Relaxed structures from a DFT study of Sn on N's site at the intrinsic stacking fault on (111) in GaN (F-43m)

They can include metastable forms and reference structures, such as a clean host or a free molecule. Learned potentials proposed many of the starting structures, and made any amorphous part.

A guest at one site (Ga96N95Sn, charge -1), relaxed in r2SCAN:
192
Lattice="9.543 -5.5097 0 0 11.0193 0 0 0 20.7713" pbc="T T T"
Ga 4.772 -2.754 0.002
Ga 7.954 -2.757 0.002
Ga 3.177 0.002 0.002
Ga 1.588 2.753 0.002
Ga 4.771 2.756 0.002
Ga 7.955 2.76 0.002
Ga 0 5.512 0.002
Ga 6.366 5.511 0.002
Ga 1.588 8.27 0.002
Sn 0 0.001 1.947
N 6.362 0.001 1.937
N 3.181 5.511 1.937
N 4.802 -2.771 1.952
N 7.89 -2.62 1.955
N 3.328 -0.011 1.955
N 7.868 2.635 1.955
N 4.741 2.739 1.952
N 1.653 2.89 1.955
N 0 5.546 1.952
N 6.214 5.498 1.955
N 1.675 8.145 1.955
Ga 6.396 -3.691 2.599
Ga 4.853 -0.954 2.607
Ga 7.944 -0.828 2.607
Ga 3.147 1.819 2.599
Ga 6.289 1.786 2.607
Ga 4.69 4.556 2.607
Ga 1.599 4.682 2.607
Ga 3.253 7.296 2.607
Ga 0 7.387 2.599
Ga 1.894 -1.092 2.735
Ga 0 2.188 2.735
Ga 7.649 4.417 2.735
N 6.376 -3.68 4.557
N 4.798 -0.938 4.57
N 7.958 -0.883 4.57
N 3.167 1.83 4.557
N 6.33 1.825 4.57
N 1.585 4.626 4.57
N 4.745 4.572 4.57
N 3.212 7.335 4.57
N 0 7.364 4.557
N 1.675 -0.966 4.693
N 0 1.936 4.693
N 7.868 4.544 4.693
Ga 7.962 -4.595 5.203
Ga 6.391 -1.843 5.204
Ga 1.581 0.915 5.203
Ga 4.75 0.899 5.204
Ga 7.945 0.949 5.204
Ga 3.152 3.666 5.204
Ga 4.793 6.409 5.204
Ga 1.598 6.458 5.204
Ga 0 9.195 5.203
Ga 3.247 -1.873 5.28
Ga 6.296 3.637 5.28
Ga 0 3.75 5.28
N 7.951 -4.589 7.171
N 3.212 -1.853 7.216
N 6.374 -1.838 7.159
N 1.591 0.92 7.171
N 4.763 0.911 7.159
N 7.949 0.932 7.159
N 0 3.711 7.216
N 3.169 3.671 7.159
N 6.331 3.657 7.216
N 1.593 6.441 7.159
N 4.78 6.421 7.159
N 0 9.183 7.171
Ga 4.798 -2.769 7.822
Ga 7.959 -2.754 7.809
Ga 0 0.002 7.803
Ga 3.177 -0.004 7.809
Ga 6.362 0.001 7.795
Ga 4.745 2.741 7.822
Ga 1.584 2.755 7.809
Ga 7.95 2.763 7.809
Ga 0 5.542 7.822
Ga 3.181 5.511 7.795
Ga 6.366 5.506 7.809
Ga 1.593 8.272 7.809
N 6.362 0.001 9.746
N 3.181 5.511 9.746
N 4.782 -2.759 9.764
N 7.952 -2.753 9.756
N 0 0.001 9.753
N 3.182 0.001 9.756
N 1.591 2.757 9.756
N 4.761 2.75 9.764
N 7.952 2.756 9.756
N 0 5.523 9.764
N 6.361 5.511 9.756
N 1.591 8.266 9.756
Ga 7.953 -4.59 10.389
Ga 3.184 -1.837 10.385
Ga 6.366 -1.833 10.396
Ga 1.59 0.92 10.389
Ga 4.772 0.915 10.396
Ga 7.948 0.922 10.396
Ga 0 3.678 10.385
Ga 3.177 3.677 10.396
Ga 6.359 3.673 10.385
Ga 1.595 6.432 10.396
Ga 4.771 6.424 10.396
Ga 0 9.184 10.389
N 7.951 -4.589 12.332
N 3.178 -1.834 12.327
N 6.36 -1.832 12.338
N 1.592 0.92 12.332
N 4.775 0.92 12.338
N 7.95 0.916 12.338
N 0 3.671 12.327
N 3.183 3.678 12.338
N 6.365 3.676 12.327
N 1.592 6.426 12.338
N 4.767 6.429 12.338
N 0 9.183 12.332
Ga 7.952 -2.752 12.97
Ga 4.765 -2.75 12.971
Ga 0 0.001 12.967
Ga 3.182 0.001 12.97
Ga 6.362 0.001 12.987
Ga 1.591 2.758 12.97
Ga 4.778 2.76 12.971
Ga 7.951 2.755 12.97
Ga 0 5.503 12.971
Ga 3.181 5.511 12.987
Ga 6.36 5.511 12.97
Ga 1.591 8.265 12.97
N 7.947 -2.752 14.91
N 4.754 -2.744 14.91
N 0 0.001 14.908
N 3.184 0.005 14.91
N 6.362 0.001 14.931
N 1.595 2.757 14.91
N 4.788 2.766 14.91
N 7.954 2.751 14.91
N 0 5.492 14.91
N 3.181 5.511 14.931
N 6.358 5.515 14.91
N 1.589 8.261 14.91
Ga 6.344 -3.661 15.54
Ga 1.594 -0.919 15.546
Ga 0 1.842 15.546
Ga 3.199 1.848 15.54
Ga 7.949 4.591 15.546
Ga 0 7.327 15.54
Ga 4.767 -0.913 15.576
Ga 7.951 -0.923 15.576
Ga 6.367 1.84 15.576
Ga 1.591 4.587 15.576
Ga 4.776 4.597 15.576
Ga 3.175 7.35 15.576
N 6.322 -3.649 17.466
N 1.594 -0.919 17.481
N 4.763 -0.91 17.518
N 7.95 -0.927 17.518
N 0 1.842 17.481
N 6.372 1.841 17.518
N 3.22 1.861 17.466
N 1.592 4.582 17.518
N 4.779 4.6 17.518
N 7.949 4.591 17.481
N 0 7.302 17.466
N 3.171 7.351 17.518
Ga 7.911 -4.566 18.075
Ga 1.632 0.944 18.075
Ga 0 9.136 18.075
Ga 3.173 -1.831 18.174
Ga 6.352 -1.834 18.17
Ga 4.777 0.927 18.17
Ga 7.956 0.91 18.17
Ga 0 3.665 18.174
Ga 3.191 3.676 18.17
Ga 6.37 3.679 18.174
Ga 1.587 6.42 18.17
Ga 4.765 6.437 18.17
N 7.876 -4.546 19.982
N 1.666 0.964 19.982
N 0 9.096 19.982
N 3.178 -1.834 20.119
N 6.355 -1.833 20.111
N 4.777 0.924 20.111
N 7.954 0.913 20.111
N 0 3.672 20.12
N 3.188 3.677 20.111
N 6.364 3.676 20.119
N 1.589 6.422 20.111
N 4.766 6.434 20.111
Ga 0 0.001 20.386
Ga 6.362 0.001 20.763
Ga 3.181 5.511 20.763

A guest at one site (Ga96N95Sn, charge -1), relaxed in r2SCAN:
192
Lattice="9.543 -5.5097 0 0 11.0193 0 0 0 20.7713" pbc="T T T"
Ga 7.987 -2.774 0.001
Ga 6.444 -0.036 0.009
Ga 9.534 0.09 0.009
Ga 4.738 2.736 0.001
Ga 7.88 2.703 0.009
Ga 6.28 5.474 0.009
Ga 3.19 5.6 0.009
Ga 4.844 8.213 0.009
Ga 1.591 8.305 0.001
Ga 3.485 -0.174 0.139
Ga 1.591 3.106 0.138
Ga 9.239 5.335 0.138
N 4.804 -2.766 1.972
N 7.967 -2.762 1.959
N 6.389 -0.02 1.972
N 4.757 2.747 1.959
N 7.921 2.743 1.972
N 0.005 5.544 1.972
N 3.176 5.545 1.972
N 6.335 5.489 1.972
N 1.591 8.282 1.959
N 3.266 -0.048 2.096
N 1.591 2.854 2.096
N 9.458 5.462 2.096
Ga 1.591 -0.907 2.606
Ga 7.982 -0.926 2.606
Ga 0.009 1.832 2.606
Ga 3.172 1.832 2.606
Ga 6.34 1.817 2.606
Ga 9.536 1.867 2.606
Ga 4.743 4.584 2.606
Ga 6.384 7.326 2.606
Ga 3.188 7.377 2.606
Ga 4.838 -0.955 2.684
Ga 7.887 4.554 2.683
Ga 1.591 4.668 2.683
N 1.591 -0.918 4.575
N 4.803 -0.936 4.619
N 7.965 -0.922 4.561
N 0 1.838 4.575
N 3.182 1.838 4.575
N 6.352 1.829 4.561
N 9.541 1.851 4.561
N 1.591 4.629 4.619
N 4.759 4.588 4.561
N 7.921 4.574 4.619
N 6.372 7.338 4.561
N 3.184 7.36 4.561
Ga 6.389 -1.851 5.223
Ga 3.184 -1.828 5.212
Ga 1.591 0.919 5.205
Ga 4.767 0.914 5.212
Ga 7.953 0.919 5.192
Ga 0.008 3.673 5.212
Ga 3.174 3.673 5.212
Ga 6.335 3.658 5.223
Ga 9.541 3.681 5.212
Ga 4.772 6.429 5.192
Ga 7.958 6.423 5.212
Ga 1.591 6.46 5.223
N 7.953 0.919 7.143
N 4.772 6.429 7.143
N 7.952 -4.591 7.161
N 3.182 -1.836 7.161
N 6.373 -1.842 7.167
N 1.591 0.919 7.158
N 4.772 0.919 7.161
N 0 3.675 7.161
N 3.181 3.675 7.161
N 6.352 3.668 7.167
N 1.591 6.441 7.167
N 0 9.184 7.161
Ga 4.774 -2.756 7.793
Ga 7.959 -2.757 7.806
Ga 0 0.001 7.797
Ga 3.181 0.001 7.797
Ga 6.365 0.001 7.793
Ga 9.542 0.004 7.793
Ga 1.591 2.756 7.797
Ga 4.766 2.752 7.806
Ga 7.951 2.753 7.793
Ga 3.182 5.514 7.793
Ga 6.359 5.51 7.793
Ga 1.591 8.272 7.806
N 9.542 -5.509 9.74
N 7.951 -2.753 9.746
N 3.183 0 9.74
N 6.365 0.003 9.736
N 9.54 0.002 9.736
N 1.591 2.757 9.74
N 4.773 2.757 9.746
N 7.953 2.752 9.736
N 3.185 5.512 9.736
N 6.359 5.513 9.736
N 1.591 8.264 9.746
N 4.771 8.262 9.736
Ga 3.183 -1.838 10.379
Ga 6.356 -1.832 10.377
Ga 1.591 0.919 10.377
Ga 4.775 0.918 10.379
Ga 7.953 0.919 10.388
Ga -0.001 3.677 10.379
Ga 3.182 3.677 10.379
Ga 6.368 3.678 10.377
Ga 9.541 3.672 10.379
Ga 1.591 6.422 10.377
Ga 4.772 6.429 10.388
Ga 7.949 6.428 10.379
N 7.948 -4.587 12.317
N 6.345 -1.826 12.315
N 9.538 -1.834 12.317
N 1.591 0.919 12.315
N 4.776 0.923 12.317
N 7.953 0.919 12.332
N 3.186 3.676 12.317
N 6.379 3.684 12.315
N 1.591 6.409 12.315
N 4.772 6.429 12.332
N 0.001 9.178 12.317
N 3.18 9.178 12.317
Ga 7.934 -2.743 12.943
Ga 3.185 -0.001 12.95
Ga 1.591 2.76 12.95
Ga 4.79 2.766 12.943
Ga 9.539 5.508 12.949
Ga 1.591 8.245 12.943
Ga 4.767 -2.752 12.978
Ga 6.358 0.005 12.978
Ga 9.542 -0.004 12.978
Ga 7.958 2.757 12.978
Ga 3.182 5.506 12.978
Ga 6.366 5.514 12.978
N 7.913 -2.731 14.869
N 3.185 -0.001 14.885
N 6.355 0.008 14.921
N 9.541 -0.009 14.921
N 1.591 2.76 14.885
N 4.811 2.778 14.869
N 7.962 2.759 14.921
N 3.183 5.501 14.921
N 6.369 5.518 14.921
N 9.54 5.509 14.885
N 1.591 8.22 14.869
N 4.762 8.268 14.921
Ga 9.502 -3.648 15.478
Ga 3.223 1.861 15.478
Ga 1.591 10.054 15.478
Ga 6.356 -3.665 15.573
Ga 4.764 -0.913 15.576
Ga 7.943 -0.916 15.573
Ga 6.368 1.845 15.573
Ga 1.591 4.584 15.576
Ga 4.781 4.594 15.573
Ga 7.96 4.597 15.576
Ga 0.004 7.338 15.573
Ga 3.177 7.338 15.573
N 9.467 -3.628 17.385
N 3.257 1.881 17.385
N 1.591 10.014 17.385
N 6.357 -3.668 17.514
N 4.769 -0.916 17.522
N 7.946 -0.915 17.514
N 6.367 1.842 17.514
N 1.591 4.59 17.522
N 4.778 4.595 17.514
N 7.955 4.594 17.522
N 0.001 7.34 17.514
N 3.18 7.34 17.514
Ga 1.59 0.919 17.79
Ga 7.957 -4.59 18.176
Ga 3.179 -1.832 18.176
Ga 6.363 -1.836 18.176
Ga 4.767 0.919 18.176
Ga 7.953 0.919 18.166
Ga 0.002 3.67 18.176
Ga 3.179 3.67 18.176
Ga 6.361 3.674 18.176
Ga 1.591 6.43 18.176
Ga 4.772 6.429 18.166
Ga 0.002 9.187 18.176
N 6.393 -1.853 20.126
N 9.481 -1.702 20.129
Sn 1.59 0.919 20.122
N 4.919 0.906 20.129
N 7.953 0.919 20.111
N 9.458 3.553 20.129
N 6.332 3.656 20.126
N 3.244 3.808 20.129
N 4.771 6.429 20.111
N 7.805 6.416 20.129
N 1.591 6.464 20.126
N 3.266 9.063 20.129
